Relaxed structures from a DFT study of interstitial Si at the Si core of the basal 30° Shockley partial in SiC (P63mc)

They can include metastable forms and reference structures, such as a clean host or a free molecule. Learned potentials proposed many of the starting structures, and made any amorphous part.

The defect in the dipole's cell (C448Si449, charge -1, net moment 1 μB), relaxed in r2SCAN:
897
Lattice="19.1785 -20.1684 -0.681 18.2296 20.1684 0.7312 0 0 12.3107" pbc="T T T"
Si 11.868 0.262 0.042
C 19.032 -2.831 0.141
C 24.271 -2.714 0.075
Si 20.795 -2.193 0.105
C 15.389 -0.331 0.077
C 17.276 -17.958 0.205
Si 20.838 -17.336 0.206
C 20.874 -5.348 0.226
Si 19.087 -4.727 0.215
Si 24.228 -4.592 0.239
Si 15.484 -2.22 0.183
C 15.555 -15.436 0.292
C 20.889 -15.446 0.256
Si 19.114 -14.812 0.266
C 19.141 -12.916 0.293
C 24.503 -12.935 0.317
Si 15.585 -12.292 0.325
Si 20.925 -12.293 0.293
C 15.592 -10.406 0.323
C 20.93 -10.401 0.301
Si 17.368 -9.774 0.299
Si 22.713 -9.768 0.322
C 17.358 -7.881 0.277
C 22.7 -7.863 0.311
Si 15.579 -7.263 0.292
Si 20.911 -7.241 0.275
C 15.554 -5.378 0.263
Si 13.777 -4.758 0.305
C 13.736 -2.865 0.27
Si 10.25 -2.321 0.335
C 13.807 -12.906 0.363
C 10.259 -10.394 0.423
C 26.292 -10.413 0.392
Si 12.038 -9.778 0.373
C 12.033 -7.896 0.352
Si 26.296 -7.405 0.409
Si 10.255 -7.289 0.414
C 10.25 -5.417 0.419
Si 26.317 -5.196 0.407
Si 28.099 -9.802 0.465
C 28.113 -7.912 0.503
Si 8.482 -4.788 0.496
C 8.489 -2.909 0.537
C 31.712 -5.362 0.63
Si 29.942 -4.679 0.599
Si 8.67 0.245 0.594
C 3.23 -2.847 0.677
C 30.063 -2.809 0.744
Si 5.005 -2.224 0.657
Si 31.812 -2.2 0.747
C 5.079 -0.33 0.755
Si 3.331 0.31 0.787
C 27.431 -2.251 0.855
C 31.905 -0.297 0.871
Si 30.156 0.344 0.935
Si 35.431 0.318 0.857
C 3.429 2.199 0.882
Si 7.053 2.783 0.943
C 8.85 2.111 0.992
C 30.211 2.246 1.036
Si 33.742 2.842 0.973
C 7.092 4.679 1.001
Si 5.305 5.332 0.97
Si 7.115 7.852 1.046
Si 28.48 2.959 1.135
Si 10.7 5.292 1.126
Si 32.018 5.371 1.071
C 10.695 7.203 1.13
C 28.491 4.821 1.157
Si 26.712 5.416 1.227
C 26.71 7.295 1.223
Si 12.477 7.849 1.211
Si 28.49 7.9 1.167
C 12.474 9.746 1.224
Si 24.931 10.397 1.224
C 24.934 12.278 1.222
C 24.996 2.259 1.292
Si 23.223 2.868 1.349
C 12.499 4.679 1.259
C 23.182 4.757 1.307
Si 16.077 5.348 1.324
Si 21.405 5.374 1.331
C 16.055 7.243 1.285
C 21.386 7.266 1.304
Si 17.831 7.875 1.304
Si 23.157 7.896 1.278
C 17.825 9.763 1.296
C 23.154 9.775 1.263
Si 14.259 10.386 1.271
Si 19.603 10.398 1.294
C 14.272 12.283 1.297
C 19.615 12.29 1.305
Si 12.492 12.919 1.27
Si 17.84 12.913 1.318
Si 23.165 12.906 1.271
C 23.183 14.789 1.305
Si 21.42 15.429 1.346
Si 25.071 0.355 1.379
C 14.339 2.188 1.415
C 19.701 2.22 1.409
Si 12.524 2.783 1.351
Si 17.915 2.838 1.414
C 17.864 4.726 1.351
C 17.872 14.801 1.355
Si 16.102 15.436 1.361
C 16.157 17.332 1.427
Si 17.938 17.961 1.436
C 23.326 -0.268 1.494
Si 19.798 0.324 1.511
C 18.015 19.858 1.512
Si 23.479 -2.142 1.648
C 18.05 -0.32 1.558
Si 14.448 0.297 1.591
C 19.936 -17.962 1.732
C 16.383 -2.847 1.721
C 21.708 -2.813 1.673
Si 18.138 -2.208 1.67
C 12.659 -0.354 1.688
Si 18.17 -17.332 1.752
C 18.218 -15.442 1.801
Si 16.447 -14.809 1.83
Si 21.792 -14.821 1.803
C 21.816 -12.924 1.831
Si 18.251 -12.293 1.836
C 18.258 -10.404 1.837
Si 20.037 -9.769 1.835
C 14.692 -7.884 1.841
C 20.024 -7.873 1.816
Si 18.242 -7.254 1.809
C 18.211 -5.365 1.769
C 23.507 -5.325 1.833
Si 16.431 -4.74 1.783
Si 21.734 -4.713 1.782
Si 12.824 -2.236 1.802
C 16.472 -12.915 1.856
Si 12.925 -12.28 1.912
Si 23.603 -12.305 1.853
C 12.928 -10.401 1.903
C 23.601 -10.414 1.87
Si 14.702 -9.775 1.864
Si 25.386 -9.794 1.937
Si 12.912 -7.27 1.878
Si 23.589 -7.229 1.856
C 12.891 -5.382 1.861
Si 11.112 -4.761 1.94
C 11.065 -2.835 1.948
Si 9.367 -9.778 1.971
C 9.365 -7.902 1.959
C 25.371 -7.901 1.961
Si 7.594 -7.279 2.021
C 7.602 -5.403 2.045
Si 29.007 -7.253 2.069
C 29.117 -5.367 2.149
Si 5.844 -4.752 2.109
Si 7.668 -2.262 2.119
Si 32.619 -4.724 2.197
Si 27.412 -4.636 2.216
C 5.882 -2.859 2.169
C 27.554 -2.777 2.193
Si 2.359 -2.211 2.228
C 7.83 -0.37 2.197
C 32.696 -2.827 2.291
Si 29.28 -2.161 2.338
Si 34.47 -2.204 2.305
C 2.429 -0.316 2.305
Si 0.675 0.316 2.331
Si 6.029 0.284 2.283
Si 27.647 0.51 2.327
C 34.544 -0.306 2.392
Si 32.781 0.327 2.43
Si 4.346 2.816 2.437
C 29.317 -0.28 2.499
C 6.128 2.171 2.45
C 32.855 2.22 2.512
C 4.396 4.708 2.493
Si 9.782 2.724 2.622
Si 31.098 2.86 2.574
C 9.794 4.64 2.629
C 31.13 4.751 2.617
Si 8.003 5.303 2.564
C 8.012 7.211 2.591
C 27.625 2.346 2.697
Si 29.372 5.412 2.688
C 29.378 7.293 2.698
Si 9.8 7.836 2.664
C 9.802 9.732 2.699
Si 25.86 2.91 2.801
C 25.832 4.788 2.783
Si 13.396 5.326 2.8
Si 24.059 5.395 2.83
C 13.379 7.226 2.765
C 18.723 7.255 2.848
C 24.046 7.281 2.813
Si 15.158 7.863 2.814
Si 20.497 7.883 2.842
Si 25.821 7.9 2.769
C 15.153 9.753 2.815
C 20.492 9.769 2.83
C 25.818 9.775 2.754
Si 11.587 10.378 2.761
Si 16.934 10.391 2.835
Si 22.267 10.401 2.808
C 11.605 12.275 2.798
C 22.276 12.288 2.812
Si 15.171 12.91 2.847
Si 20.505 12.913 2.844
C 26.052 -0.269 2.941
C 11.607 2.132 2.894
C 22.35 2.239 2.908
Si 15.237 2.823 2.942
Si 20.573 2.851 2.934
C 15.191 4.711 2.864
C 20.526 4.739 2.881
Si 18.745 5.361 2.882
C 16.949 12.286 2.853
C 15.211 14.8 2.888
C 20.53 14.799 2.879
Si 18.764 15.434 2.903
Si 22.438 0.346 3.016
C 17.033 2.206 2.962
C 18.812 17.328 2.965
C 15.396 -0.335 3.12
C 20.689 -0.305 3.068
Si 17.142 0.311 3.072
C 19.035 -2.832 3.223
C 24.484 -2.789 3.205
Si 15.483 -2.223 3.247
Si 20.801 -2.193 3.19
C 17.278 -17.957 3.284
Si 20.839 -17.337 3.282
C 20.89 -15.446 3.334
Si 19.114 -14.813 3.344
C 15.554 -5.378 3.337
C 20.858 -5.356 3.319
Si 19.081 -4.728 3.302
Si 24.493 -4.689 3.335
C 13.736 -2.869 3.326
Si 26.295 -2.117 3.339
Si 11.789 0.252 3.29
C 15.556 -15.435 3.37
C 13.808 -12.905 3.441
C 19.141 -12.917 3.371
C 24.501 -12.932 3.395
Si 15.586 -12.292 3.402
Si 20.925 -12.294 3.37
C 15.592 -10.407 3.397
C 20.929 -10.402 3.378
Si 12.038 -9.778 3.448
Si 17.367 -9.775 3.376
Si 22.711 -9.768 3.401
C 12.033 -7.896 3.429
C 17.357 -7.882 3.353
C 22.696 -7.866 3.39
Si 15.579 -7.264 3.369
Si 20.908 -7.246 3.356
Si 13.777 -4.761 3.378
C 10.258 -10.392 3.501
C 26.295 -10.425 3.477
Si 28.079 -9.783 3.543
Si 10.254 -7.29 3.482
Si 26.294 -7.236 3.497
C 10.248 -5.419 3.489
C 26.298 -5.337 3.541
C 28.081 -7.874 3.579
Si 8.478 -4.794 3.584
C 8.475 -2.92 3.647
Si 10.228 -2.319 3.595
C 31.746 -5.367 3.729
Si 29.993 -4.712 3.711
C 3.231 -2.847 3.749
Si 5.006 -2.224 3.727
C 5.088 -0.329 3.799
Si 3.335 0.309 3.845
Si 8.594 0.26 3.843
C 30.09 -2.819 3.856
Si 31.843 -2.19 3.862
Si 35.437 0.32 3.94
C 31.895 -0.29 3.973
Si 30.131 0.361 4.039
C 3.432 2.199 3.957
Si 7.038 2.799 4.028
Si 5.301 5.337 4.048
C 8.814 2.135 4.088
C 30.218 2.247 4.124
Si 33.745 2.843 4.054
C 7.084 4.689 4.081
Si 7.116 7.847 4.127
C 10.217 -0.51 4.157
Si 28.478 2.918 4.219
C 28.489 4.798 4.237
Si 10.702 5.291 4.202
Si 32.02 5.371 4.15
C 10.697 7.201 4.211
Si 28.49 7.903 4.244
C 12.505 4.684 4.331
Si 26.716 5.412 4.304
C 26.712 7.294 4.3
Si 12.479 7.846 4.292
C 12.477 9.742 4.31
C 23.154 9.775 4.34
Si 24.931 10.398 4.3
C 24.935 12.28 4.298
Si 23.166 12.907 4.346
C 24.998 2.26 4.361
Si 12.537 2.793 4.423
Si 23.225 2.867 4.422
C 17.862 4.725 4.428
C 23.183 4.756 4.383
Si 16.076 5.347 4.403
Si 21.406 5.374 4.407
C 16.055 7.242 4.364
C 21.387 7.265 4.381
Si 17.831 7.874 4.382
Si 23.157 7.896 4.354
C 17.825 9.762 4.374
Si 14.262 10.383 4.351
Si 19.603 10.397 4.372
C 14.279 12.279 4.379
C 19.616 12.289 4.383
Si 12.503 12.912 4.353
Si 17.842 12.912 4.397
C 17.875 14.8 4.435
C 23.183 14.79 4.378
Si 16.107 15.436 4.443
Si 21.421 15.429 4.421
C 23.358 -0.29 4.546
Si 25.115 0.365 4.451
C 14.355 2.189 4.487
C 19.695 2.218 4.486
Si 17.91 2.836 4.492
C 16.168 17.331 4.516
Si 17.945 17.961 4.519
C 18.029 -0.318 4.636
Si 19.785 0.323 4.587
C 18.019 19.857 4.593
C 21.732 -2.82 4.735
Si 18.128 -2.208 4.745
Si 23.515 -2.178 4.713
C 12.843 -0.369 4.744
Si 14.531 0.296 4.652
C 19.94 -17.962 4.81
Si 18.172 -17.332 4.831
C 18.202 -5.367 4.848
Si 21.776 -4.719 4.831
C 16.37 -2.844 4.799
C 18.219 -15.442 4.879
Si 16.448 -14.809 4.909
Si 21.79 -14.815 4.882
C 16.471 -12.915 4.934
C 21.817 -12.919 4.909
Si 18.251 -12.293 4.914
Si 23.606 -12.3 4.931
C 18.256 -10.405 4.915
C 23.608 -10.405 4.947
Si 14.706 -9.781 4.941
Si 20.035 -9.772 4.913
C 14.702 -7.897 4.918
C 20.02 -7.877 4.895
Si 18.238 -7.256 4.886
Si 23.597 -7.235 4.93
C 12.923 -5.422 4.938
C 23.578 -5.338 4.872
Si 16.423 -4.739 4.862
C 27.227 -2.746 4.942
Si 12.868 -2.263 4.874
Si 12.925 -12.279 4.989
C 12.929 -10.399 4.981
Si 9.369 -9.774 5.049
Si 25.394 -9.773 5.001
C 9.368 -7.893 5.037
C 25.384 -7.869 5.013
Si 12.929 -7.29 4.956
Si 11.152 -4.841 5.014
Si 27.203 -4.668 5.047
C 11.164 -3.012 5.017
Si 7.593 -7.281 5.1
Si 28.979 -7.229 5.139
C 7.595 -5.408 5.126
C 29.002 -5.325 5.177
Si 5.835 -4.758 5.187
C 5.849 -2.872 5.249
Si 7.605 -2.254 5.201
Si 32.631 -4.726 5.286
Si 2.367 -2.211 5.308
Si 29.066 -2.156 5.302
C 7.617 -0.361 5.298
C 32.704 -2.832 5.382
Si 34.476 -2.202 5.391
C 2.448 -0.315 5.382
Si 0.685 0.315 5.411
Si 5.932 0.3 5.375
C 29.185 -0.263 5.545
C 34.549 -0.305 5.47
Si 32.791 0.331 5.507
C 6.104 2.185 5.531
Si 4.336 2.828 5.518
C 32.858 2.222 5.592
C 4.39 4.716 5.572
Si 8.006 5.304 5.642
Si 9.801 2.736 5.689
Si 31.102 2.862 5.655
C 9.799 4.646 5.707
C 31.131 4.752 5.696
C 8.014 7.211 5.671
Si 9.798 7.842 5.74
C 27.594 2.372 5.769
Si 29.374 5.416 5.758
C 13.379 7.224 5.847
C 29.379 7.294 5.772
Si 25.821 7.903 5.845
C 9.795 9.746 5.772
C 25.819 9.779 5.831
Si 11.579 10.388 5.838
C 10.245 -0.519 5.897
Si 25.838 2.929 5.872
C 15.189 4.711 5.945
C 25.824 4.801 5.859
Si 13.394 5.323 5.882
Si 24.054 5.402 5.907
C 18.724 7.255 5.926
C 24.045 7.286 5.89
Si 15.158 7.862 5.893
Si 20.497 7.884 5.919
C 15.153 9.753 5.895
C 20.492 9.77 5.907
Si 16.935 10.391 5.913
Si 22.268 10.401 5.885
C 11.585 12.294 5.872
C 16.95 12.285 5.932
C 22.278 12.29 5.89
Si 15.173 12.911 5.928
Si 20.506 12.913 5.922
C 25.947 -0.278 6.003
C 11.638 2.151 5.954
C 17.028 2.207 6.043
C 22.351 2.234 5.977
Si 15.232 2.822 6.023
Si 20.573 2.849 6.007
C 20.526 4.738 5.957
Si 18.745 5.361 5.959
C 15.218 14.8 5.972
C 20.534 14.8 5.958
Si 18.768 15.435 5.983
C 18.818 17.329 6.047
C 20.69 -0.309 6.131
Si 22.443 0.337 6.07
Si 27.597 0.55 6.131
C 15.385 -0.331 6.23
Si 11.868 0.262 6.197
Si 17.134 0.312 6.168
C 19.035 -2.834 6.289
C 24.425 -2.799 6.298
Si 15.479 -2.22 6.336
Si 20.801 -2.199 6.251
Si 26.214 -2.135 6.333
C 17.277 -17.957 6.364
Si 20.839 -17.335 6.362
C 15.556 -15.436 6.449
C 20.89 -15.445 6.411
Si 19.115 -14.812 6.422
C 19.141 -12.916 6.448
Si 20.926 -12.293 6.448
C 17.354 -7.884 6.432
Si 15.577 -7.264 6.447
Si 20.912 -7.247 6.428
C 15.549 -5.379 6.417
C 20.882 -5.357 6.375
Si 19.091 -4.73 6.366
Si 24.468 -4.699 6.413
C 13.733 -2.865 6.423
C 13.807 -12.905 6.519
C 24.504 -12.932 6.473
Si 15.585 -12.292 6.481
C 15.591 -10.407 6.478
C 20.93 -10.403 6.456
C 26.292 -10.413 6.548
Si 12.038 -9.778 6.528
Si 17.366 -9.776 6.454
Si 22.712 -9.766 6.477
C 12.033 -7.895 6.507
C 22.699 -7.866 6.465
C 26.272 -5.318 6.524
Si 13.774 -4.758 6.46
Si 10.249 -2.321 6.49
C 10.259 -10.393 6.579
Si 28.076 -9.771 6.62
Si 10.255 -7.289 6.57
Si 26.283 -7.221 6.559
C 10.25 -5.417 6.574
C 28.071 -7.86 6.654
Si 8.481 -4.788 6.651
C 8.488 -2.909 6.692
Si 8.669 0.244 6.749
C 31.698 -5.35 6.788
Si 29.917 -4.693 6.75
C 3.232 -2.847 6.834
C 29.962 -2.799 6.845
Si 5.006 -2.224 6.813
Si 31.775 -2.195 6.906
C 5.08 -0.33 6.911
Si 3.332 0.31 6.943
C 31.891 -0.297 7.027
Si 35.433 0.32 7.02
C 3.43 2.2 7.038
Si 30.145 0.336 7.1
C 8.85 2.11 7.147
Si 7.052 2.783 7.099
Si 33.743 2.842 7.135
Si 5.305 5.334 7.125
C 30.205 2.24 7.192
C 7.092 4.679 7.157
Si 32.019 5.371 7.23
Si 7.116 7.854 7.202
Si 28.48 2.968 7.293
C 28.492 4.827 7.311
Si 10.7 5.293 7.282
C 10.695 7.207 7.288
Si 28.491 7.902 7.322
C 24.986 2.271 7.433
C 12.498 4.68 7.415
Si 26.713 5.423 7.379
C 16.056 7.244 7.442
C 26.711 7.3 7.377
Si 12.477 7.851 7.369
Si 23.156 7.898 7.432
C 12.472 9.75 7.385
C 23.154 9.777 7.418
Si 14.257 10.389 7.428
Si 19.604 10.398 7.449
Si 24.931 10.397 7.379
C 24.935 12.279 7.377
Si 12.485 12.925 7.428
Si 23.166 12.906 7.426
Si 25.048 0.374 7.528
Si 12.524 2.783 7.507
Si 23.214 2.875 7.495
C 17.863 4.727 7.505
C 23.178 4.762 7.459
Si 16.077 5.349 7.48
Si 21.402 5.377 7.485
C 21.385 7.267 7.459
Si 17.831 7.875 7.459
C 17.826 9.763 7.453
C 14.267 12.288 7.454
C 19.616 12.29 7.461
Si 17.842 12.913 7.475
C 17.877 14.802 7.513
C 23.183 14.789 7.461
Si 16.11 15.437 7.523
Si 21.421 15.429 7.502
C 23.315 -0.286 7.628
C 14.338 2.188 7.571
C 19.696 2.219 7.56
Si 17.912 2.838 7.567
C 16.164 17.332 7.599
Si 17.943 17.962 7.6
C 18.042 -0.321 7.706
Si 14.447 0.297 7.746
Si 19.788 0.324 7.657
C 18.017 19.858 7.671
C 21.695 -2.821 7.808
Si 18.13 -2.21 7.815
Si 23.463 -2.176 7.784
C 12.659 -0.354 7.844
C 19.937 -17.961 7.888
Si 18.171 -17.331 7.909
C 18.206 -5.368 7.915
C 23.561 -5.337 7.948
Si 16.428 -4.741 7.934
Si 21.762 -4.718 7.903
C 16.377 -2.848 7.871
C 27.192 -2.716 7.894
C 18.218 -15.441 7.957
Si 16.448 -14.808 7.986
Si 21.794 -14.818 7.959
C 16.472 -12.915 8.012
C 21.819 -12.92 7.986
Si 18.251 -12.293 7.991
Si 23.607 -12.298 8.009
C 18.257 -10.405 7.992
C 23.608 -10.403 8.024
Si 14.701 -9.775 8.019
Si 20.035 -9.772 7.989
C 14.692 -7.884 7.997
C 20.021 -7.877 7.968
Si 12.912 -7.269 8.034
Si 18.24 -7.256 7.961
Si 23.592 -7.233 8.008
C 12.89 -5.382 8.017
Si 27.182 -4.648 8.027
Si 12.823 -2.236 7.957
Si 12.924 -12.279 8.068
C 12.928 -10.4 8.059
Si 9.367 -9.778 8.126
Si 25.394 -9.766 8.074
C 9.365 -7.901 8.114
C 25.381 -7.859 8.081
Si 11.112 -4.761 8.096
C 11.065 -2.835 8.104
Si 7.594 -7.279 8.176
Si 28.969 -7.213 8.214
C 7.603 -5.403 8.201
C 28.981 -5.31 8.239
Si 5.845 -4.752 8.265
C 5.883 -2.859 8.325
Si 7.669 -2.262 8.275
Si 32.606 -4.717 8.35
C 32.645 -2.823 8.443
Si 2.361 -2.21 8.386
Si 29.047 -2.164 8.394
C 7.83 -0.37 8.353
Si 6.03 0.284 8.438
Si 34.441 -2.202 8.461
C 2.43 -0.315 8.461
C 34.532 -0.306 8.547
Si 0.677 0.317 8.488
Si 27.621 0.553 8.488
C 29.259 -0.288 8.642
Si 32.766 0.322 8.592
C 6.129 2.171 8.606
Si 4.347 2.817 8.593
C 4.396 4.709 8.649
C 32.849 2.217 8.668
Si 31.091 2.854 8.735
Si 8.004 5.304 8.719
C 8.013 7.213 8.745
Si 9.782 2.724 8.777
C 9.793 4.64 8.784
C 31.127 4.748 8.773
Si 29.371 5.414 8.846
Si 9.797 7.848 8.816
C 9.792 9.753 8.848
C 27.61 2.374 8.851
Si 25.844 2.936 8.945
C 25.827 4.806 8.932
C 13.379 7.228 8.922
C 29.378 7.293 8.854
Si 25.82 7.902 8.924
C 25.819 9.777 8.91
Si 11.575 10.396 8.914
C 11.576 12.302 8.949
C 11.607 2.132 9.05
C 15.191 4.712 9.02
C 20.522 4.742 9.035
Si 13.396 5.328 8.956
Si 18.743 5.363 9.037
Si 24.053 5.404 8.983
C 18.722 7.256 9.003
C 24.044 7.287 8.967
Si 15.158 7.865 8.97
Si 20.495 7.886 8.997
C 15.152 9.756 8.971
C 20.491 9.771 8.985
Si 16.933 10.393 8.99
Si 22.268 10.402 8.963
C 16.945 12.289 9.008
C 22.277 12.289 8.968
Si 15.165 12.916 9.003
Si 20.506 12.913 9
C 15.203 14.807 9.04
C 20.532 14.799 9.036
C 25.998 -0.209 9.058
Si 22.411 0.353 9.145
C 17.033 2.206 9.117
C 22.34 2.246 9.051
Si 15.237 2.823 9.098
Si 20.566 2.855 9.084
Si 18.767 15.434 9.06
C 18.816 17.327 9.124
C 20.669 -0.305 9.208
Si 17.142 0.31 9.226
C 24.383 -2.767 9.343
Si 20.771 -2.194 9.321
Si 26.171 -2.077 9.277
C 15.396 -0.336 9.275
C 17.276 -17.958 9.439
Si 20.84 -17.336 9.437
C 20.856 -5.358 9.44
Si 19.078 -4.73 9.439
C 19.015 -2.834 9.365
Si 15.483 -2.224 9.401
Si 11.79 0.252 9.446
C 15.555 -15.436 9.525
C 20.89 -15.446 9.488
Si 19.115 -14.812 9.499
C 19.141 -12.916 9.526
C 24.501 -12.93 9.55
Si 20.925 -12.293 9.526
C 20.928 -10.402 9.533
Si 17.367 -9.775 9.531
C 17.357 -7.882 9.508
C 22.695 -7.867 9.542
Si 15.579 -7.264 9.525
Si 20.907 -7.247 9.503
C 15.555 -5.378 9.492
C 26.26 -5.303 9.517
Si 13.777 -4.761 9.533
Si 24.455 -4.671 9.474
C 13.736 -2.869 9.481
C 13.807 -12.906 9.596
Si 15.585 -12.292 9.557
C 15.592 -10.406 9.553
C 26.293 -10.42 9.618
Si 12.038 -9.778 9.604
Si 22.71 -9.768 9.554
C 12.034 -7.896 9.585
Si 10.255 -7.29 9.638
Si 26.282 -7.207 9.626
C 10.248 -5.419 9.645
C 10.258 -10.392 9.657
Si 28.074 -9.768 9.698
C 28.067 -7.851 9.731
Si 8.479 -4.794 9.74
Si 29.935 -4.667 9.818
C 8.476 -2.92 9.803
Si 10.229 -2.319 9.751
C 31.708 -5.35 9.854
C 3.233 -2.847 9.905
Si 5.007 -2.224 9.882
C 29.907 -2.794 9.966
Si 31.717 -2.194 9.997
C 5.089 -0.329 9.954
Si 3.336 0.31 10
Si 8.595 0.26 9.999
C 31.863 -0.295 10.121
Si 35.431 0.319 10.093
C 3.433 2.199 10.112
Si 30.094 0.332 10.198
C 8.814 2.135 10.243
Si 7.038 2.799 10.183
Si 33.742 2.842 10.208
C 7.084 4.69 10.235
Si 5.301 5.338 10.203
C 10.218 -0.51 10.313
C 30.203 2.235 10.273
Si 32.019 5.371 10.305
Si 7.116 7.851 10.276
Si 28.47 2.919 10.382
C 28.485 4.801 10.393
Si 10.702 5.293 10.355
C 10.696 7.204 10.36
Si 12.477 7.852 10.445
Si 28.489 7.903 10.401
C 24.976 2.312 10.495
C 12.504 4.684 10.486
C 23.173 4.77 10.536
Si 26.713 5.415 10.46
C 16.055 7.243 10.519
C 21.383 7.27 10.536
C 26.711 7.296 10.456
Si 17.83 7.876 10.537
Si 23.155 7.898 10.51
C 12.472 9.752 10.46
C 17.825 9.764 10.529
C 23.154 9.777 10.496
Si 14.256 10.39 10.504
Si 19.603 10.398 10.527
Si 24.931 10.398 10.457
C 14.266 12.288 10.531
C 19.615 12.29 10.538
C 24.935 12.28 10.454
Si 12.483 12.93 10.503
Si 23.166 12.907 10.502
C 23.184 14.79 10.534
Si 25.055 0.439 10.554
C 14.356 2.189 10.643
C 19.697 2.22 10.642
Si 12.537 2.793 10.578
Si 17.911 2.836 10.647
Si 23.208 2.887 10.569
C 17.862 4.725 10.584
Si 16.076 5.347 10.558
Si 21.399 5.381 10.562
Si 17.839 12.914 10.552
C 17.871 14.802 10.589
Si 16.1 15.437 10.595
Si 21.421 15.429 10.577
C 23.311 -0.253 10.673
Si 19.784 0.324 10.742
C 16.155 17.331 10.662
Si 17.937 17.962 10.671
C 18.015 19.858 10.747
C 27.097 -2.627 10.751
Si 23.407 -2.133 10.819
C 18.029 -0.319 10.792
Si 14.533 0.296 10.808
Si 27.271 -4.497 10.902
C 21.664 -2.814 10.869
Si 18.128 -2.208 10.9
C 12.845 -0.369 10.9
C 19.939 -17.962 10.964
Si 18.171 -17.333 10.984
C 18.219 -15.442 11.034
Si 21.79 -14.816 11.037
C 20.023 -7.873 11.049
Si 18.24 -7.253 11.041
C 18.208 -5.364 10.999
C 23.506 -5.33 10.99
Si 16.426 -4.739 11.016
Si 21.728 -4.713 10.96
C 16.37 -2.843 10.954
Si 12.87 -2.263 11.031
Si 16.447 -14.809 11.063
C 16.471 -12.914 11.089
C 21.815 -12.921 11.064
Si 12.925 -12.279 11.144
Si 18.251 -12.292 11.069
Si 23.603 -12.304 11.087
C 12.929 -10.4 11.137
C 18.258 -10.404 11.07
C 23.602 -10.412 11.102
Si 14.707 -9.781 11.097
Si 20.036 -9.77 11.068
Si 25.385 -9.789 11.137
C 14.703 -7.896 11.074
C 25.371 -7.893 11.135
Si 12.929 -7.289 11.112
Si 23.588 -7.23 11.083
C 12.925 -5.422 11.094
Si 9.368 -9.774 11.205
C 9.368 -7.894 11.193
Si 11.153 -4.841 11.17
C 11.166 -3.012 11.173
Si 7.593 -7.281 11.255
Si 28.967 -7.203 11.291
C 7.595 -5.408 11.281
C 29.021 -5.293 11.298
Si 5.835 -4.758 11.343
Si 32.607 -4.723 11.423
C 5.85 -2.872 11.405
Si 7.606 -2.254 11.357
C 32.668 -2.831 11.5
Si 2.365 -2.211 11.461
Si 34.45 -2.204 11.525
C 7.618 -0.361 11.454
C 2.447 -0.315 11.536
Si 5.933 0.3 11.53
C 34.54 -0.307 11.618
Si 0.683 0.315 11.563
Si 28.828 -2.108 11.694
C 29.173 -0.236 11.717
Si 32.78 0.325 11.652
C 6.104 2.185 11.686
C 32.853 2.22 11.742
Si 4.336 2.828 11.673
C 4.39 4.716 11.727
Si 9.801 2.737 11.844
Si 31.095 2.858 11.802
C 31.129 4.75 11.848
Si 8.005 5.305 11.796
C 8.012 7.213 11.823
C 27.586 2.367 11.928
C 9.799 4.647 11.861
Si 29.371 5.414 11.914
C 29.378 7.293 11.928
Si 9.799 7.839 11.889
C 9.798 9.738 11.917
Si 25.835 2.927 12.028
C 25.82 4.801 12.016
Si 13.394 5.323 12.036
C 13.378 7.225 11.998
C 24.043 7.287 12.045
Si 15.157 7.863 12.047
Si 25.82 7.902 12.002
C 15.152 9.755 12.047
C 25.819 9.778 11.987
Si 11.576 10.395 11.99
Si 22.268 10.402 12.041
C 11.578 12.304 12.025
C 22.277 12.29 12.045
Si 26.005 -2.029 12.136
C 10.245 -0.519 12.053
C 25.866 -0.175 12.067
C 11.638 2.151 12.109
C 22.354 2.244 12.136
C 15.189 4.711 12.1
C 20.525 4.74 12.113
Si 18.745 5.362 12.115
Si 24.051 5.403 12.062
C 18.723 7.255 12.081
Si 20.496 7.886 12.075
C 20.492 9.771 12.063
Si 16.933 10.392 12.067
C 16.946 12.287 12.085
Si 15.167 12.914 12.079
Si 20.505 12.914 12.077
C 15.204 14.803 12.118
C 20.532 14.8 12.112
Si 18.765 15.435 12.136
Si 22.442 0.351 12.229
C 17.031 2.206 12.2
Si 15.234 2.822 12.179
Si 20.574 2.852 12.165
C 18.815 17.329 12.197
C 20.692 -0.304 12.293
Si 17.139 0.312 12.326
Si 27.57 0.531 12.29
